Relaxed structures: C2/c Nb2O5(100) on Pbcm TlF(100)

1 cell of Nb2O5(100) on 1 of TlF(100), with [010] along [001]; the film is strained by +3.6% and −3.4% in the plane and −0.1% along its normal. The learned potential PET-MAD placed the film on the substrate, for up to three pairs of terminations. DFT then relaxed up to 6 Å on each side of the interface, with the rest of the substrate held and the rest of the film rigid, and the same atoms of each slab alone.

The interface (12 F, 12 Nb, 30 O and 12 Tl atoms), relaxed in r2SCAN+rVV10:
66
Lattice="5.0438 0 0 0 5.3555 0 0 0 50.4" pbc="T T F"
Tl 3.783 0.067 7.607
Tl 1.263 2.627 7.613
F 3.786 3.015 8.371
F 1.266 5.038 8.37
F 3.782 0.336 10.032
F 1.258 2.349 10.036
Tl 3.78 2.744 10.788
Tl 1.259 5.292 10.789
Tl 3.783 0.07 13.706
Tl 1.261 2.608 13.706
F 3.783 3.015 14.457
F 1.261 5.018 14.457
F 3.783 0.337 16.128
F 1.261 2.341 16.128
Tl 3.783 2.748 16.878
Tl 1.261 5.286 16.878
Tl 1.229 2.758 19.693
Tl 3.769 0.181 19.86
F 3.612 3.088 20.326
F 1.23 4.997 20.559
F 3.738 0.499 22.216
Tl 4.248 2.964 22.946
Tl 1.554 0.123 23.237
F 1.76 2.723 23.892
O 3.248 4.42 25.281
O 3.711 1.723 25.356
Nb 2.123 2.818 25.959
O 1.113 1.259 26.132
O 0.683 4.029 26.055
Nb 4.467 0.182 26.162
O 2.717 3.014 27.805
O 3.858 0.292 27.922
O 0.511 2.227 29.208
O 1.114 4.902 29.201
Nb 2.137 3.452 29.543
Nb 4.572 0.781 29.637
O 2.961 1.623 30.383
O 3.713 4.29 30.388
O 0.448 0.62 31.498
O 1.192 3.297 31.501
Nb 2.029 1.452 32.298
Nb 4.652 4.131 32.296
O 3.068 0.04 32.681
O 3.614 2.718 32.678
O 1.357 1.92 34.026
O 0.282 4.595 34.025
O 3.613 1.126 35.37
O 3.069 3.805 35.371
Nb 2.028 2.394 35.752
Nb 4.653 5.071 35.75
O 1.192 0.552 36.551
O 0.448 3.229 36.551
O 2.97 2.221 37.659
O 3.714 4.899 37.662
Nb 2.116 0.372 38.443
Nb 4.568 3.049 38.443
O 0.497 1.592 38.837
O 1.142 4.271 38.832
O 2.709 0.852 40.195
O 3.97 3.532 40.193
Nb 2.179 0.913 42.004
Nb 4.497 3.593 42.002
O 0.972 2.476 42.125
O 0.652 5.156 42.129
O 3.47 2.18 42.756
O 3.197 4.856 42.759

The strained slab of C2/c Nb2O5(100) alone (12 Nb and 30 O atoms), relaxed in r2SCAN+rVV10:
42
Lattice="5.0438 0 0 0 5.3555 0 0 0 30.72" pbc="T T F"
O 3.526 1.746 6.636
O 3.157 4.422 6.633
O 0.969 1.426 7.292
O 0.67 4.106 7.292
Nb 4.481 0.189 7.375
Nb 2.194 2.866 7.377
O 3.948 0.296 9.19
O 2.727 2.974 9.191
O 0.502 2.225 10.553
O 1.129 4.902 10.553
Nb 4.557 0.766 10.929
Nb 2.117 3.444 10.931
O 2.958 1.602 11.718
O 3.718 4.281 11.718
O 0.445 0.609 12.833
O 1.189 3.286 12.836
Nb 2.026 1.442 13.633
Nb 4.648 4.12 13.631
O 3.064 0.029 14.017
O 3.61 2.707 14.013
O 1.354 1.909 15.362
O 0.278 4.585 15.36
O 3.609 1.115 16.706
O 3.066 3.794 16.706
Nb 2.025 2.383 17.087
Nb 4.649 5.06 17.085
O 1.189 0.541 17.887
O 0.444 3.218 17.886
O 2.967 2.211 18.994
O 3.711 4.888 18.998
Nb 2.113 0.361 19.779
Nb 4.565 3.038 19.779
O 0.493 1.582 20.173
O 1.138 4.26 20.168
O 2.706 0.841 21.531
O 3.967 3.521 21.528
Nb 2.176 0.902 23.339
Nb 4.493 3.582 23.337
O 0.968 2.465 23.461
O 0.649 5.145 23.464
O 3.467 2.17 24.091
O 3.193 4.845 24.094
